Relaxed crystal structures

Sr3CaCl4F4 (P4mm), relaxed in r2SCAN:
{"group": "P4mm", "cell": {"a": 4.067, "c": 13.874}, "sites": [["Sr", "1a", 0, 0, 0], ["Sr", "1a", 0, 0, 0.4886], ["Sr", "1b", 0.5, 0.5, 0.6936], ["Ca", "1b", 0.5, 0.5, 0.1924], ["Cl", "1a", 0, 0, 0.2687], ["Cl", "1a", 0, 0, 0.7741], ["Cl", "1b", 0.5, 0.5, 0.4097], ["Cl", "1b", 0.5, 0.5, 0.9222], ["F", "2c", 0.5, 0, 0.1024], ["F", "2c", 0.5, 0, 0.592]]}

SrCaCl2F2 (P4/nmm), relaxed in r2SCAN:
{"group": "P4/nmm", "origin": 2, "cell": {"a": 4.01, "c": 13.769}, "sites": [["Sr", "2c", 0.25, 0.25, 0.1571], ["Ca", "2c", 0.25, 0.25, 0.6453], ["Cl", "2c", 0.25, 0.25, 0.4317], ["Cl", "2c", 0.25, 0.25, 0.9243], ["F", "4f", 0.75, 0.25, 0.2613]]}
